Relaxed crystal structures

CsLiTeO4 (I-4), relaxed in r2SCAN:
{"group": "I-4", "cell": {"a": 5.955, "c": 8.09}, "sites": [["Cs", "2a", 0, 0, 0], ["Li", "2c", 0, 0.5, 0.25], ["Te", "2b", 0, 0, 0.5], ["O", "8g", 0.0886, 0.2327, 0.37]]}
